Relaxed structures from a DFT study of HCHO adsorbed on N/Ti-terminated TiN(100)

They can include metastable forms and reference structures, such as a clean host or a free molecule. Learned potentials proposed many of the starting structures, and made any amorphous part.

A slab (CH2N48OTi48), relaxed in rev-vdW-DF2 with the first 48 atoms held:
100
Lattice="10.7848 0 0 -4.148 9.9552 0 0 0 22.5" pbc="T T F"
N 0.01 0 6
Ti 2.084 0.415 6
N 4.158 0.83 6
Ti 6.232 1.244 6
N 8.306 1.659 6
Ti -0.405 2.074 6
N 1.669 2.489 6
Ti 3.743 2.904 6
N 5.817 3.318 6
Ti 7.891 3.733 6
N -0.82 4.148 6
Ti 1.254 4.563 6
N 3.328 4.978 6
Ti 5.402 5.392 6
N 7.476 5.807 6
Ti -1.234 6.222 6
N 0.84 6.637 6
Ti 2.914 7.052 6
N 4.988 7.466 6
Ti 7.062 7.881 6
N -1.649 8.296 6
Ti 0.425 8.711 6
N 2.499 9.126 6
Ti 4.573 9.54 6
Ti 0.01 0 8.115
N 2.084 0.415 8.115
Ti 4.158 0.83 8.115
N 6.232 1.244 8.115
Ti 8.306 1.659 8.115
N -0.405 2.074 8.115
Ti 1.669 2.489 8.115
N 3.743 2.904 8.115
Ti 5.817 3.318 8.115
N 7.891 3.733 8.115
Ti -0.82 4.148 8.115
N 1.254 4.563 8.115
Ti 3.328 4.978 8.115
N 5.402 5.392 8.115
Ti 7.476 5.807 8.115
N -1.234 6.222 8.115
Ti 0.84 6.637 8.115
N 2.914 7.052 8.115
Ti 4.988 7.466 8.115
N 7.062 7.881 8.115
Ti -1.649 8.296 8.115
N 0.425 8.711 8.115
Ti 2.499 9.126 8.115
N 4.573 9.54 8.115
N 0.009 0.009 10.245
Ti 2.084 0.416 10.214
N 4.159 0.823 10.242
Ti 6.231 1.245 10.225
N 8.306 1.659 10.249
Ti -0.411 2.103 10.221
N 1.669 2.494 10.24
Ti 3.745 2.903 10.22
N 5.825 3.321 10.245
Ti 7.921 3.739 10.221
Ti 1.224 4.582 10.214
N 3.324 4.977 10.244
Ti 5.403 5.393 10.214
N 7.482 5.809 10.24
Ti -1.205 6.201 10.213
Ti 2.89 7.048 10.224
N 4.981 7.464 10.242
Ti 7.06 7.882 10.22
N -1.648 8.291 10.244
Ti 0.43 8.687 10.224
Ti 4.573 9.54 10.225
N -0.819 4.149 10.287
N 0.838 6.634 10.265
N 2.499 9.125 10.251
Ti 4.158 0.832 12.232
Ti 8.308 1.662 12.243
Ti 1.677 2.485 12.224
Ti 5.812 3.317 12.233
Ti 3.34 4.976 12.229
Ti 7.47 5.813 12.224
Ti 4.99 7.467 12.232
Ti -1.655 8.307 12.229
Ti 2.497 9.123 12.247
Ti -4.137 9.95 12.233
N 1.301 4.536 12.279
N -1.276 6.256 12.278
N 2.083 0.416 12.379
N 6.234 1.244 12.387
N -0.401 2.075 12.381
N 3.748 2.902 12.382
N 7.891 3.737 12.381
N 5.404 5.392 12.379
Ti 0.835 6.631 12.442
N 2.912 7.045 12.397
N 7.058 7.885 12.382
N 0.42 8.707 12.397
N 4.572 9.542 12.387
Ti -0.815 4.154 12.574
O -0.469 4.674 14.296
C 0.312 5.852 14.493
H 1.214 5.59 15.083
H -0.282 6.58 15.08

A slab (CH2N48OTi48), relaxed in rev-vdW-DF2 with the first 48 atoms held:
100
Lattice="10.7848 0 0 -4.148 9.9552 0 0 0 22.5" pbc="T T F"
N 0.01 0 6
Ti 2.084 0.415 6
N 4.158 0.83 6
Ti 6.232 1.244 6
N 8.306 1.659 6
Ti -0.405 2.074 6
N 1.669 2.489 6
Ti 3.743 2.904 6
N 5.817 3.318 6
Ti 7.891 3.733 6
N -0.82 4.148 6
Ti 1.254 4.563 6
N 3.328 4.978 6
Ti 5.402 5.392 6
N 7.476 5.807 6
Ti -1.234 6.222 6
N 0.84 6.637 6
Ti 2.914 7.052 6
N 4.988 7.466 6
Ti 7.062 7.881 6
N -1.649 8.296 6
Ti 0.425 8.711 6
N 2.499 9.126 6
Ti 4.573 9.54 6
Ti 0.01 0 8.115
N 2.084 0.415 8.115
Ti 4.158 0.83 8.115
N 6.232 1.244 8.115
Ti 8.306 1.659 8.115
N -0.405 2.074 8.115
Ti 1.669 2.489 8.115
N 3.743 2.904 8.115
Ti 5.817 3.318 8.115
N 7.891 3.733 8.115
Ti -0.82 4.148 8.115
N 1.254 4.563 8.115
Ti 3.328 4.978 8.115
N 5.402 5.392 8.115
Ti 7.476 5.807 8.115
N -1.234 6.222 8.115
Ti 0.84 6.637 8.115
N 2.914 7.052 8.115
Ti 4.988 7.466 8.115
N 7.062 7.881 8.115
Ti -1.649 8.296 8.115
N 0.425 8.711 8.115
Ti 2.499 9.126 8.115
N 4.573 9.54 8.115
N 0.009 0.005 10.244
Ti 2.086 0.422 10.217
N 4.157 0.83 10.241
Ti 6.228 1.239 10.221
N 8.306 1.659 10.245
Ti -0.406 2.105 10.235
N 1.667 2.49 10.245
Ti 3.737 2.897 10.221
N 5.821 3.319 10.243
Ti 7.914 3.743 10.225
Ti 1.233 4.553 10.221
N 3.325 4.976 10.243
Ti 5.409 5.399 10.219
N 7.478 5.806 10.244
Ti -1.234 6.192 10.235
N 0.839 6.636 10.247
Ti 2.918 7.056 10.221
N 4.988 7.466 10.24
Ti 7.059 7.874 10.218
N -1.65 8.291 10.246
Ti 0.425 8.717 10.221
N 2.499 9.125 10.242
Ti 4.571 9.534 10.222
N -0.819 4.149 10.251
Ti 0.009 0.001 12.234
Ti 4.157 0.829 12.237
Ti 8.303 1.653 12.235
Ti 1.671 2.488 12.239
Ti 5.813 3.315 12.23
Ti 3.331 4.978 12.231
Ti 7.472 5.814 12.238
Ti 0.841 6.638 12.237
Ti 4.987 7.466 12.236
Ti -1.652 8.296 12.235
Ti 2.497 9.123 12.236
N 2.083 0.413 12.385
N 6.232 1.244 12.387
N -0.403 2.052 12.377
N 3.745 2.904 12.386
N 7.879 3.728 12.368
Ti -0.806 4.154 12.379
N 1.273 4.565 12.36
N 5.402 5.391 12.388
N -1.242 6.242 12.366
N 2.913 7.051 12.387
N 7.059 7.884 12.382
N 0.424 8.71 12.387
N 4.571 9.54 12.385
O -0.815 4.241 14.436
H 7.981 4.387 14.94
C -1.748 4.402 15.264
H -1.513 4.55 16.329

A slab (CH2N48OTi48), relaxed in rev-vdW-DF2 with the first 48 atoms held:
100
Lattice="10.7848 0 0 -4.148 9.9552 0 0 0 22.5" pbc="T T F"
N 0.01 0 6
Ti 2.084 0.415 6
N 4.158 0.83 6
Ti 6.232 1.244 6
N 8.306 1.659 6
Ti -0.405 2.074 6
N 1.669 2.489 6
Ti 3.743 2.904 6
N 5.817 3.318 6
Ti 7.891 3.733 6
N -0.82 4.148 6
Ti 1.254 4.563 6
N 3.328 4.978 6
Ti 5.402 5.392 6
N 7.476 5.807 6
Ti -1.234 6.222 6
N 0.84 6.637 6
Ti 2.914 7.052 6
N 4.988 7.466 6
Ti 7.062 7.881 6
N -1.649 8.296 6
Ti 0.425 8.711 6
N 2.499 9.126 6
Ti 4.573 9.54 6
Ti 0.01 0 8.115
N 2.084 0.415 8.115
Ti 4.158 0.83 8.115
N 6.232 1.244 8.115
Ti 8.306 1.659 8.115
N -0.405 2.074 8.115
Ti 1.669 2.489 8.115
N 3.743 2.904 8.115
Ti 5.817 3.318 8.115
N 7.891 3.733 8.115
Ti -0.82 4.148 8.115
N 1.254 4.563 8.115
Ti 3.328 4.978 8.115
N 5.402 5.392 8.115
Ti 7.476 5.807 8.115
N -1.234 6.222 8.115
Ti 0.84 6.637 8.115
N 2.914 7.052 8.115
Ti 4.988 7.466 8.115
N 7.062 7.881 8.115
Ti -1.649 8.296 8.115
N 0.425 8.711 8.115
Ti 2.499 9.126 8.115
N 4.573 9.54 8.115
N 0.002 -0.001 10.241
Ti 2.069 0.408 10.224
N 4.16 0.829 10.241
Ti 6.263 1.242 10.225
Ti -0.429 2.065 10.221
N 1.668 2.489 10.236
Ti 3.75 2.904 10.208
N 5.817 3.318 10.242
Ti 7.893 3.717 10.214
N -0.817 4.151 10.239
Ti 1.26 4.566 10.209
N 3.33 4.976 10.236
Ti 5.402 5.397 10.223
N 7.479 5.806 10.237
Ti -1.233 6.225 10.21
N 0.838 6.635 10.238
Ti 2.915 7.059 10.232
N 4.986 7.472 10.238
Ti 7.052 7.889 10.224
N -1.649 8.294 10.237
Ti 0.432 8.71 10.223
N 2.501 9.127 10.236
Ti 4.567 9.555 10.208
N 8.307 1.659 10.287
Ti 0.091 0.013 12.233
Ti 4.138 0.836 12.227
Ti 1.679 2.502 12.222
Ti 5.791 3.324 12.234
Ti -0.793 4.163 12.229
Ti 3.318 4.968 12.229
Ti 7.495 5.802 12.227
Ti 0.836 6.623 12.231
Ti 5.01 7.374 12.226
Ti -1.634 8.287 12.23
Ti 2.417 9.092 12.241
N 6.214 1.244 12.335
N -0.381 2.086 12.347
N 2.086 0.418 12.393
Ti 8.3 1.799 12.425
N 3.743 2.903 12.379
N 7.895 3.749 12.401
N 1.257 4.564 12.379
N 5.405 5.383 12.393
N -1.231 6.224 12.38
N 2.919 7.041 12.392
N 7.061 7.88 12.388
N 0.417 8.708 12.395
N 4.573 9.479 12.582
C 4.182 9.767 14.001
H 3.118 9.357 14.212
O 8.362 1.152 14.264
H 4.812 9.175 14.709

A slab (CH2N48OTi48), relaxed in rev-vdW-DF2 with the first 48 atoms held:
100
Lattice="10.7848 0 0 -4.148 9.9552 0 0 0 22.5" pbc="T T F"
N 0.01 0 6
Ti 2.084 0.415 6
N 4.158 0.83 6
Ti 6.232 1.244 6
N 8.306 1.659 6
Ti -0.405 2.074 6
N 1.669 2.489 6
Ti 3.743 2.904 6
N 5.817 3.318 6
Ti 7.891 3.733 6
N -0.82 4.148 6
Ti 1.254 4.563 6
N 3.328 4.978 6
Ti 5.402 5.392 6
N 7.476 5.807 6
Ti -1.234 6.222 6
N 0.84 6.637 6
Ti 2.914 7.052 6
N 4.988 7.466 6
Ti 7.062 7.881 6
N -1.649 8.296 6
Ti 0.425 8.711 6
N 2.499 9.126 6
Ti 4.573 9.54 6
Ti 0.01 0 8.115
N 2.084 0.415 8.115
Ti 4.158 0.83 8.115
N 6.232 1.244 8.115
Ti 8.306 1.659 8.115
N -0.405 2.074 8.115
Ti 1.669 2.489 8.115
N 3.743 2.904 8.115
Ti 5.817 3.318 8.115
N 7.891 3.733 8.115
Ti -0.82 4.148 8.115
N 1.254 4.563 8.115
Ti 3.328 4.978 8.115
N 5.402 5.392 8.115
Ti 7.476 5.807 8.115
N -1.234 6.222 8.115
Ti 0.84 6.637 8.115
N 2.914 7.052 8.115
Ti 4.988 7.466 8.115
N 7.062 7.881 8.115
Ti -1.649 8.296 8.115
N 0.425 8.711 8.115
Ti 2.499 9.126 8.115
N 4.573 9.54 8.115
Ti 2.054 0.433 10.214
N 4.153 0.829 10.244
Ti 6.233 1.246 10.214
N 8.311 1.661 10.24
Ti -0.376 2.053 10.214
Ti 3.72 2.9 10.225
N 5.811 3.317 10.242
Ti 7.889 3.733 10.22
N -0.818 4.143 10.244
Ti 1.26 4.54 10.224
Ti 5.403 5.391 10.225
N 7.476 5.816 10.245
Ti -1.234 6.224 10.214
N 0.84 6.63 10.242
Ti 2.912 7.051 10.225
N 4.988 7.466 10.249
Ti 7.056 7.911 10.22
N -1.649 8.302 10.24
Ti 0.426 8.709 10.22
N 2.507 9.128 10.245
Ti 4.603 9.547 10.22
N 0.011 0.001 10.287
N 1.668 2.487 10.264
N 3.328 4.977 10.251
Ti 4.17 0.829 12.23
Ti 8.3 1.665 12.224
Ti 5.82 3.319 12.232
Ti -0.825 4.159 12.229
Ti 3.327 4.975 12.247
Ti 7.477 5.801 12.233
Ti 0.839 6.639 12.232
Ti 4.99 7.469 12.242
Ti -1.641 8.293 12.224
Ti 2.493 9.124 12.233
N 2.131 0.389 12.279
N -0.446 2.107 12.279
N 6.233 1.244 12.38
Ti 1.666 2.483 12.441
N 3.742 2.897 12.397
N 7.888 3.737 12.382
N 1.249 4.559 12.397
N 5.402 5.394 12.387
N -1.235 6.223 12.38
N 2.915 7.051 12.387
N 7.065 7.883 12.381
N 0.429 8.709 12.382
N 4.573 9.544 12.381
Ti 0.016 0.008 12.576
O 0.366 0.526 14.298
C 1.149 1.704 14.495
H 2.051 1.44 15.083
H 0.557 2.433 15.084
